Relaxed surfaces of Cr7C3 (Pnma)

Miller indices refer to the conventional cell with roughly a = 4.5 Å, b = 6.8 Å, c = 12.0 Å. A slab's termination, or an adsorbate's site, needn't be the most stable one. Unless it was free, the lattice is the bulk crystal's, which may come from another functional.

A (011) slab (48 C and 112 Cr atoms), relaxed in PBEsol:
160
Lattice="8.8904 0 0 0 13.7616 0 0 0 25.1023" pbc="T T F"
Cr 5.63 1.443 7.275
Cr 1.149 2.078 7.28
Cr 1.058 8.323 7.282
Cr 5.541 8.962 7.278
Cr 4.375 6.523 7.435
Cr 8.295 6.536 7.399
Cr 2.31 13.404 7.433
Cr 7.288 13.41 7.399
C 0.294 0.278 7.465
Cr 4.482 3.838 7.496
Cr 8.427 3.909 7.479
C 6.398 7.164 7.461
Cr 2.206 10.718 7.496
Cr 7.16 10.788 7.487
C 6.541 3.226 7.569
C 0.157 10.105 7.567
C 4.207 0.075 7.774
C 2.479 6.953 7.788
C 2.607 3.346 7.874
Cr 1.897 5.118 7.947
C 4.079 10.223 7.868
Cr 4.787 11.998 7.943
Cr 6.441 5.188 8.116
Cr 0.251 12.064 8.122
Cr 7.84 1.723 8.408
Cr 7.742 8.612 8.416
Cr 3.404 1.701 8.503
Cr 3.285 8.577 8.507
C 0.05 5.304 8.774
C 6.633 12.184 8.775
C 4.605 5.251 8.859
C 2.088 12.131 8.855
Cr 5.664 0.411 9.237
Cr 1.208 0.474 9.317
Cr 1.197 2.908 9.338
Cr 1.023 7.289 9.256
Cr 5.483 7.358 9.306
Cr 5.489 9.793 9.336
Cr 5.62 2.918 9.397
Cr 1.063 9.791 9.404
Cr 3.364 3.937 9.762
Cr 7.833 3.874 9.823
Cr 3.236 6.397 9.795
Cr 3.32 10.814 9.755
Cr 7.74 10.762 9.839
Cr 3.461 13.287 9.781
Cr 7.708 6.463 9.916
Cr 7.859 13.334 9.922
C 8.721 1.639 10.236
C 6.855 8.522 10.241
C 4.356 1.634 10.273
C 2.333 8.516 10.279
Cr 1.112 5.124 10.488
Cr 5.572 12.007 10.485
Cr 5.568 5.15 10.568
Cr 1.122 12.028 10.57
Cr 2.552 1.7 11.061
Cr 6.941 1.653 11.066
Cr 8.633 8.542 11.085
Cr 4.137 8.571 11.051
C 2.09 3.634 11.354
C 6.514 3.609 11.374
C 0.172 6.593 11.44
C 4.549 6.649 11.408
C 0.181 10.496 11.373
C 4.584 10.515 11.37
C 2.13 13.546 11.366
C 6.519 13.468 11.464
Cr 0.304 0.421 11.828
Cr 4.713 0.39 11.813
Cr 0.275 2.942 11.763
Cr 4.703 2.96 11.775
Cr 1.982 7.261 11.815
Cr 6.375 7.309 11.834
Cr 1.993 9.844 11.787
Cr 6.402 9.824 11.761
Cr 3.341 5.123 12.017
Cr 7.786 5.111 11.988
Cr 3.343 12.023 11.972
Cr 7.796 11.995 12.032
Cr 1.119 5.121 13.035
Cr 5.555 12.011 13.019
Cr 5.564 5.133 13.064
Cr 1.117 11.983 13.079
Cr 6.976 2.936 13.218
Cr 2.478 2.984 13.237
Cr 4.156 9.823 13.223
Cr 8.638 9.855 13.238
Cr 2.467 0.4 13.265
Cr 6.948 0.42 13.29
Cr 4.185 7.302 13.288
Cr 8.648 7.284 13.276
C 8.802 3.595 13.643
C 4.288 3.652 13.611
C 6.831 10.538 13.587
C 2.37 6.61 13.698
C 6.837 6.635 13.677
C 2.33 10.46 13.685
C 4.279 13.51 13.679
C 8.766 13.491 13.682
Cr 0.323 1.673 14
Cr 4.718 1.702 13.966
Cr 1.908 8.545 13.991
Cr 6.409 8.592 13.985
Cr 7.782 5.094 14.483
Cr 3.338 11.978 14.481
Cr 3.348 5.121 14.563
Cr 7.778 11.999 14.566
C 2.127 1.729 14.772
C 6.496 1.722 14.81
C 0.104 8.611 14.778
C 4.63 8.606 14.815
Cr 5.642 3.782 15.136
Cr 5.491 10.672 15.129
Cr 5.518 6.37 15.229
Cr 5.611 13.244 15.212
Cr 1.224 3.847 15.256
Cr 1.096 6.307 15.289
Cr 0.999 10.719 15.271
Cr 1.14 13.192 15.296
Cr 3.397 0.453 15.648
Cr 7.861 0.451 15.716
Cr 7.868 2.886 15.746
Cr 3.263 7.336 15.713
Cr 7.73 7.327 15.655
Cr 3.252 9.77 15.735
Cr 3.437 2.956 15.795
Cr 7.686 9.834 15.815
C 8.746 4.994 16.193
C 2.372 11.875 16.197
C 4.41 4.94 16.278
C 6.718 11.822 16.276
Cr 1.175 1.667 16.545
Cr 1.056 8.544 16.549
Cr 5.609 1.632 16.636
Cr 5.51 8.521 16.644
Cr 6.91 5.057 16.936
Cr 4.209 11.942 16.929
Cr 2.563 5.126 17.105
Cr 8.563 12.008 17.108
C 0.381 0.021 17.184
C 1.853 6.899 17.178
C 1.981 3.291 17.264
C 0.253 10.17 17.277
C 4.303 0.139 17.485
C 6.809 7.018 17.482
C 6.953 3.081 17.59
Cr 0.085 3.721 17.616
Cr 4.923 6.335 17.572
Cr 8.869 6.406 17.555
C 4.166 9.966 17.587
Cr 2.15 10.602 17.618
Cr 6.191 13.217 17.564
Cr 2.254 13.288 17.556
Cr 5.055 3.708 17.652
Cr 6.062 10.596 17.653
Cr 7.809 1.283 17.773
Cr 3.402 1.921 17.769
Cr 3.311 8.166 17.771
Cr 7.72 8.802 17.776

A (001) slab (48 C and 112 Cr atoms), relaxed in PBEsol:
160
Lattice="8.168 0 0 -1.5088 14.9171 0 0 0 25.1471" pbc="T T F"
Cr 0.573 1.622 7.273
Cr 6.917 5.737 7.273
Cr 3.903 9.081 7.273
Cr 2.079 13.196 7.273
Cr 4.149 0.67 7.467
C 2.563 1.919 7.486
Cr 6.33 2.084 7.467
Cr 1.96 3.902 7.465
C 5.835 4.041 7.486
Cr 4.27 5.401 7.465
Cr -0.69 8.128 7.467
C 5.893 9.378 7.486
Cr 1.491 9.543 7.467
Cr 5.289 11.361 7.465
C 0.997 11.5 7.486
Cr -0.568 12.859 7.465
C 0.56 5.228 7.856
Cr 1.738 6.774 7.93
C 3.63 7.22 7.856
C 3.889 12.687 7.856
Cr 5.068 14.232 7.93
C -1.209 14.678 7.856
Cr 4.206 2.97 8.128
Cr -0.633 10.429 8.128
Cr 2.154 0.078 8.457
Cr 7.682 3.665 8.457
Cr 5.483 7.537 8.457
Cr 2.844 11.124 8.457
C 5.589 0.839 8.815
C 3.205 4.513 8.831
C 0.75 8.297 8.815
C 6.534 11.971 8.831
Cr 7.958 1.129 9.327
Cr -0.482 6.252 9.327
Cr 3.12 8.588 9.327
Cr 2.848 13.71 9.327
Cr 1.851 2.509 9.352
Cr 5.587 4.932 9.352
Cr 5.18 9.967 9.352
Cr 0.749 12.391 9.352
Cr 1.453 4.899 9.752
Cr 3.566 6.27 9.751
Cr 4.782 12.358 9.752
Cr -1.272 13.728 9.751
Cr 3.885 1.137 9.942
Cr 6.01 2.515 9.942
Cr 7.215 8.596 9.942
Cr 1.172 9.974 9.942
C 0.085 2.923 10.258
C 5.928 6.714 10.258
C 3.414 10.382 10.258
C 1.09 14.173 10.258
Cr 3.703 3.745 10.543
Cr 1.301 7.448 10.536
Cr 7.033 11.203 10.543
Cr 4.631 14.906 10.536
Cr 1.599 0.725 11.094
Cr 7.318 4.435 11.094
Cr 4.929 8.184 11.094
Cr 2.48 11.894 11.094
C 2.987 2.14 11.448
C 5.46 3.745 11.447
C 0.603 5.782 11.416
C 3.106 7.406 11.416
C 6.317 9.599 11.448
C 0.622 11.203 11.447
C 3.933 13.241 11.416
C 6.436 14.864 11.416
Cr 7.508 1.848 11.825
Cr 1.402 3.283 11.782
Cr 5.063 5.658 11.782
Cr 7.213 6.956 11.825
Cr 2.67 9.307 11.825
Cr 4.732 10.741 11.782
Cr 0.225 13.116 11.782
Cr 2.375 14.414 11.825
Cr 2.524 5.562 11.999
Cr 5.854 13.02 11.999
Cr 4.962 1.804 12.062
Cr 0.124 9.262 12.062
Cr 3.747 3.677 13.021
Cr -1.091 11.135 13.021
Cr 1.319 7.42 13.115
Cr 4.649 14.878 13.115
Cr 0.533 0.038 13.3
Cr 2.653 1.377 13.279
Cr 6.292 3.738 13.279
Cr 0.212 5.129 13.3
Cr 3.862 7.497 13.3
Cr 5.983 8.836 13.279
Cr 1.454 11.197 13.279
Cr 3.542 12.587 13.3
C 1.778 3.971 13.642
C 4.282 5.594 13.642
C 5.108 11.429 13.642
C -0.557 13.053 13.642
C 4.23 0.228 13.681
C 6.699 1.83 13.681
C -0.609 7.687 13.681
C 1.861 9.289 13.681
Cr 0.372 2.581 13.998
Cr 6.124 6.312 13.998
Cr 3.701 10.039 13.998
Cr 1.286 13.77 13.998
Cr 2.499 5.602 14.512
Cr 5.828 13.06 14.512
Cr 4.923 1.863 14.607
Cr 0.085 9.322 14.607
C 1.363 1.107 14.839
C 7.066 4.806 14.839
C 4.693 8.565 14.839
C 2.228 12.264 14.839
Cr 2.673 2.998 15.16
Cr 4.804 4.381 15.161
Cr 6.002 10.457 15.16
Cr -0.034 11.839 15.161
Cr 7.202 0.679 15.331
Cr 0.237 6.758 15.33
Cr 2.364 8.138 15.331
Cr 3.566 14.217 15.33
Cr 0.661 4.377 15.74
Cr 4.365 6.78 15.739
Cr 3.991 11.836 15.74
Cr -0.473 14.239 15.739
Cr 3.132 0.648 15.773
Cr 6.763 3.004 15.773
Cr 6.462 8.107 15.773
Cr 1.925 10.462 15.773
C 2.008 6.355 16.23
C 5.337 13.813 16.23
C 4.357 2.736 16.31
C -0.482 10.194 16.31
Cr 0.94 1.941 16.639
Cr 6.476 5.533 16.638
Cr 4.269 9.4 16.639
Cr 1.638 12.992 16.638
Cr 3.009 4.813 16.958
Cr 6.338 12.272 16.958
Cr 5.357 1.193 17.161
C 7.253 1.619 17.233
C -0.642 7.095 17.234
Cr 0.519 8.652 17.161
C 2.415 9.077 17.233
C 2.687 14.553 17.234
Cr 2.924 2.525 17.647
C 1.351 3.784 17.612
Cr 5.134 3.958 17.647
Cr 0.765 5.773 17.618
C 4.625 5.908 17.611
Cr 3.048 7.252 17.616
Cr 6.254 9.984 17.647
C 4.68 11.243 17.612
Cr 0.296 11.417 17.647
Cr 4.095 13.232 17.618
C -0.213 13.367 17.611
Cr 6.377 14.711 17.616
Cr 2.382 0.144 17.825
Cr 7.529 3.482 17.824
Cr 5.712 7.602 17.825
Cr 2.69 10.941 17.824
